Relaxed structures from a DFT study of La in place of Hf paired with a vacancy of O at the 180° domain wall on (100) in polar orthorhombic (Pca21) HfO2

They can include metastable forms and reference structures, such as a clean host or a free molecule. Learned potentials proposed many of the starting structures, and made any amorphous part.

The defect with the wall at one place (Hf63LaO127, charge +1), relaxed in r2SCAN+rVV10:
191
Lattice="5.0433 5.0175 0 -5.0433 5.0175 0 0.0001 -0.3324 41.897" pbc="T T T"
O -1.271 3.885 0.119
O 3.772 3.885 0.119
O -3.832 6.079 0.492
O 1.211 6.079 0.492
Hf -0.187 2.427 1.137
Hf -0.187 7.444 1.137
Hf -2.67 4.752 1.465
Hf 2.374 4.752 1.465
O -1.015 5.847 2.099
O 4.028 5.847 2.099
O 1.091 3.406 2.496
O 1.091 8.424 2.496
O -1.433 3.424 2.726
O -1.433 8.441 2.726
O -3.458 5.791 3.199
O 1.586 5.791 3.199
Hf -0.188 4.8 3.747
Hf 4.855 4.8 3.747
Hf 2.344 2.435 4.077
Hf 2.343 7.453 4.077
O -0.899 1.457 4.656
O -0.899 6.475 4.656
O 1.087 3.817 5.129
O 1.088 8.835 5.129
O -1.438 3.827 5.327
O 3.605 3.827 5.327
O -3.41 6.488 5.846
O 1.633 6.488 5.846
Hf -0.179 2.469 6.358
Hf -0.179 7.487 6.358
Hf -2.697 4.799 6.69
Hf 2.346 4.799 6.689
O -0.882 5.795 7.245
O 4.161 5.795 7.245
O 1.085 3.448 7.76
O 1.085 8.465 7.76
O -1.434 3.44 7.937
O -1.434 8.457 7.937
O -3.393 5.798 8.471
O 1.651 5.798 8.47
Hf -0.179 4.825 8.964
Hf 4.864 4.825 8.964
Hf 2.341 2.486 9.301
Hf 2.341 7.503 9.302
O -0.87 1.508 9.854
O -0.872 6.524 9.855
O -3.958 3.861 10.377
O 1.085 3.86 10.377
O -1.439 3.869 10.547
O 3.604 3.869 10.546
O -3.394 6.538 11.09
O 1.649 6.536 11.089
Hf -0.178 2.502 11.572
Hf -0.179 7.521 11.571
Hf -2.702 4.835 11.909
Hf 2.34 4.831 11.911
O -0.878 0.808 12.464
O -0.877 5.828 12.468
O 1.079 3.48 12.993
O 1.079 8.501 12.989
O -1.438 3.474 13.159
O -1.441 8.482 13.162
O -3.39 5.828 13.71
O 1.649 5.832 13.703
Hf -0.181 4.856 14.178
Hf 4.859 4.859 14.18
Hf 2.338 2.517 14.527
Hf 2.337 7.547 14.511
O -0.872 1.548 15.078
O -0.878 6.545 15.1
O -3.961 3.894 15.593
O 1.08 3.887 15.594
O -1.449 3.917 15.78
O 3.603 3.908 15.756
O 1.641 6.572 16.311
O 1.656 1.551 16.368
Hf -0.188 2.534 16.796
Hf -0.167 7.56 16.779
Hf 2.333 4.88 17.102
Hf -2.689 4.854 17.157
O -0.902 0.862 17.701
O -0.901 5.897 17.786
O 1.082 3.527 18.188
O 1.102 8.54 18.18
O 3.632 3.524 18.319
O -1.419 3.5 18.372
O 1.635 5.796 18.958
O -3.407 5.865 19.117
Hf -0.194 4.847 19.45
Hf 4.838 4.904 19.434
Hf 2.428 2.629 19.617
Hf 2.358 7.517 19.749
O -0.836 1.535 20.372
O -1.085 6.482 20.449
O 1.005 8.79 20.718
O 1.095 3.569 20.9
O -1.438 3.876 20.909
O 3.574 3.923 20.965
O 1.659 6.533 21.513
Hf -0.118 7.628 22.109
Hf -0.401 2.687 22.195
La -2.779 5.187 22.259
Hf 2.342 4.859 22.445
O -0.782 0.838 22.886
O -0.66 5.927 22.991
O 1.047 3.501 23.44
O 1.026 8.507 23.546
O 3.562 3.536 23.638
O -1.477 3.602 23.672
O 1.758 5.851 24.179
O -3.5 6.004 24.238
Hf 4.835 4.939 24.756
Hf -0.165 4.984 24.76
Hf -2.738 2.604 25.086
Hf 2.312 2.61 25.12
O -0.936 1.615 25.599
O -0.947 6.628 25.616
O -3.976 4 26.114
O 1.072 3.983 26.1
O -1.453 3.991 26.304
O 3.595 3.993 26.322
O 1.478 6.569 26.703
O 1.513 1.582 26.764
Hf -0.167 2.652 27.362
Hf -0.16 7.675 27.378
Hf -2.719 4.977 27.701
Hf 2.316 4.979 27.704
O -1.329 1.326 28.315
O -1.312 6.338 28.329
O 1.23 3.52 28.706
O 1.238 8.53 28.706
O -1.266 3.784 28.93
O 3.776 3.787 28.932
O -3.741 5.976 29.308
O 1.3 5.984 29.296
Hf -2.343 2.33 29.98
Hf -2.346 7.345 29.978
Hf -4.9 4.653 30.309
Hf 0.141 4.656 30.304
O -1.517 5.743 30.908
O 3.527 5.743 30.904
O 1.423 3.303 31.311
O 1.424 8.32 31.313
O -1.095 3.327 31.542
O -1.096 8.343 31.544
O 0.933 0.675 32.003
O 0.936 5.695 31.997
Hf -2.338 4.698 32.59
Hf 2.705 4.698 32.589
Hf 0.174 2.331 32.917
Hf 0.174 7.348 32.917
O -1.622 1.354 33.467
O -1.621 6.37 33.469
O -3.614 3.716 33.94
O 1.429 3.717 33.938
O -1.088 3.717 34.15
O 3.955 3.718 34.15
O 0.9 1.359 34.641
O 0.901 6.375 34.639
Hf -2.345 2.369 35.204
Hf -2.345 7.387 35.204
Hf -4.867 4.7 35.528
Hf 0.176 4.7 35.528
O -1.621 5.707 36.069
O 3.422 5.707 36.069
O -3.609 3.349 36.565
O 1.434 3.349 36.565
O -1.09 3.353 36.777
O -1.09 8.371 36.777
O 0.906 0.701 37.241
O 0.906 5.718 37.241
Hf -2.344 4.737 37.815
Hf 2.7 4.737 37.815
Hf 0.188 2.369 38.143
Hf 0.188 7.387 38.143
O -1.58 1.375 38.711
O -1.58 6.393 38.711
O -3.611 3.742 39.171
O 1.433 3.742 39.171
O -1.091 3.764 39.407
O 3.952 3.764 39.407
O 1.017 1.322 39.804
O 1.017 6.339 39.804
Hf -2.371 2.416 40.426
Hf 2.672 2.416 40.426
Hf -4.856 4.742 40.754
Hf 0.187 4.742 40.754
O -1.21 1.09 41.413
O -1.21 6.108 41.413
O 1.271 3.285 41.781
O 1.271 8.303 41.781

The defect with the wall at one place (Hf63LaO127, charge +1), relaxed in r2SCAN+rVV10:
191
Lattice="5.0433 5.0175 0 -5.0433 5.0175 0 0.0001 -0.3324 41.897" pbc="T T T"
O -1.282 3.929 0.118
O 3.761 3.929 0.118
O -3.839 6.118 0.495
O 1.204 6.118 0.494
Hf -0.2 2.458 1.136
Hf -0.2 7.475 1.136
Hf -2.677 4.78 1.469
Hf 2.366 4.779 1.469
O -1.011 5.863 2.106
O 4.032 5.863 2.106
O 1.099 3.41 2.494
O 1.099 8.428 2.493
O -1.43 3.437 2.726
O -1.43 8.454 2.726
O -3.452 5.791 3.205
O 1.591 5.791 3.205
Hf -0.17 4.786 3.752
Hf -0.169 9.803 3.752
Hf 2.371 2.422 4.083
Hf 2.371 7.44 4.083
O -0.877 1.436 4.666
O -0.877 6.453 4.666
O 1.117 3.79 5.132
O 1.117 8.807 5.131
O -1.402 3.797 5.336
O 3.642 3.797 5.335
O -3.37 6.451 5.853
O 1.673 6.451 5.853
Hf -0.137 2.427 6.369
Hf -0.137 7.445 6.369
Hf -2.651 4.763 6.701
Hf 2.392 4.763 6.701
O -0.826 5.744 7.261
O 4.216 5.744 7.261
O 1.146 3.389 7.768
O 1.146 8.408 7.765
O -1.377 3.384 7.949
O -1.377 8.4 7.949
O -3.334 5.737 8.485
O 1.707 5.736 8.484
Hf -0.11 4.747 8.979
Hf -0.109 9.764 8.979
Hf 2.417 2.413 9.318
Hf 2.417 7.43 9.318
O -0.798 1.424 9.875
O -0.804 6.438 9.875
O 1.163 3.77 10.395
O 1.165 8.788 10.387
O -1.354 3.777 10.568
O 3.691 3.777 10.565
O -3.307 6.438 11.11
O 1.738 6.434 11.101
Hf -0.089 2.397 11.594
Hf -0.087 7.414 11.591
Hf -2.604 4.738 11.933
Hf 2.432 4.729 11.932
O -0.783 0.701 12.498
O -0.769 5.712 12.498
O 1.188 3.354 13.023
O 1.19 8.383 12.995
O -1.327 3.356 13.182
O -1.338 8.357 13.181
O -3.284 5.712 13.739
O 1.748 5.704 13.714
Hf -0.065 4.715 14.207
Hf -0.066 9.735 14.201
Hf 2.467 7.4 14.536
Hf 2.458 2.386 14.559
O -0.743 1.394 15.141
O -0.794 6.381 15.135
O -3.825 3.74 15.583
O 1.203 3.733 15.66
O -1.31 3.76 15.813
O 3.75 3.767 15.772
O 1.763 6.382 16.28
O -3.271 6.422 16.432
Hf -0.051 2.368 16.85
Hf -0.027 7.394 16.792
Hf -2.562 4.69 17.18
Hf 2.469 4.698 17.151
O -0.809 0.747 17.854
O -0.835 5.804 17.892
O 1.237 8.369 18.127
O -1.273 8.356 18.313
O 1.227 3.326 18.361
O -1.262 3.383 18.367
O 1.733 5.723 18.804
O -3.263 5.518 19.204
Hf 0.01 4.784 19.52
Hf -0.031 9.538 19.486
Hf -2.271 2.206 19.64
Hf -2.432 7.292 19.652
O -0.757 1.142 20.489
O -1.023 6.177 20.584
O 1.288 8.147 20.717
O 3.76 3.64 20.918
O -1.007 3.554 20.957
O 1.272 5.424 21.198
O 1.593 2.423 21.382
La -2.688 4.845 22.146
Hf 0.233 6.923 22.217
Hf -0.216 2.219 22.395
Hf 2.457 4.322 22.422
O 3.964 5.535 22.978
O -0.973 5.753 23.236
O 0.968 8.385 23.477
O 0.966 3.482 23.599
O -1.48 3.23 23.677
O 1.456 5.925 23.738
O -1.532 8.233 23.83
O 1.114 0.999 23.894
Hf 4.801 4.604 24.758
Hf -0.103 4.812 24.882
Hf 2.284 7.375 24.983
Hf 2.173 2.278 25.078
O 3.447 5.847 25.631
O -1.644 5.84 25.684
O -3.865 3.689 26.082
O 1.184 3.684 26.158
O -1.308 3.479 26.3
O 0.939 6.15 26.424
O -1.327 8.487 26.352
O 1.026 1.163 26.624
Hf 2.562 4.888 27.337
Hf -2.495 4.884 27.353
Hf 0.016 2.569 27.684
Hf 0.021 7.575 27.665
O -1.738 1.536 28.197
O -1.689 6.524 28.239
O -3.765 3.9 28.695
O 1.292 3.916 28.707
O -1.235 3.9 28.923
O 3.816 3.906 28.906
O 0.803 6.511 29.319
O 0.782 1.518 29.367
Hf -2.468 2.519 29.958
Hf 2.58 2.523 29.957
Hf 0.057 -0.149 30.296
Hf 0.057 4.867 30.297
O -1.744 5.862 30.822
O 3.298 5.857 30.809
O -3.726 3.486 31.315
O 1.319 3.489 31.324
O -1.197 3.495 31.52
O -1.197 8.513 31.516
O 0.782 0.828 32.018
O 0.79 5.858 32.003
Hf -2.446 4.853 32.575
Hf 2.597 4.852 32.574
Hf 0.079 2.516 32.911
Hf 0.078 7.534 32.911
O -1.729 1.519 33.423
O -1.727 6.536 33.427
O -3.698 3.874 33.944
O 1.346 3.877 33.944
O -1.177 3.871 34.139
O 3.866 3.872 34.137
O 0.802 1.515 34.638
O 0.802 6.531 34.634
Hf -2.422 2.496 35.192
Hf 2.622 2.498 35.193
Hf -4.935 4.835 35.523
Hf 0.108 4.834 35.523
O -1.698 5.832 36.053
O 3.345 5.831 36.052
O -3.671 3.467 36.561
O 1.372 3.467 36.562
O -1.147 3.472 36.771
O -1.146 8.489 36.77
O 0.849 0.809 37.235
O 0.85 5.827 37.234
Hf -2.4 4.84 37.81
Hf 2.644 4.84 37.81
Hf 0.14 2.477 38.14
Hf 0.14 7.494 38.14
O -1.618 1.469 38.699
O -1.618 6.486 38.699
O -3.641 3.823 39.172
O 1.402 3.824 39.172
O -1.127 3.852 39.407
O 3.916 3.852 39.407
O 0.982 1.398 39.796
O 0.982 6.416 39.796
Hf -2.394 2.481 40.424
Hf 2.649 2.481 40.424
Hf -4.871 4.803 40.757
Hf 0.172 4.803 40.757
O -1.234 1.143 41.409
O -1.234 6.16 41.409
O 1.253 3.332 41.782
O 1.253 8.35 41.781
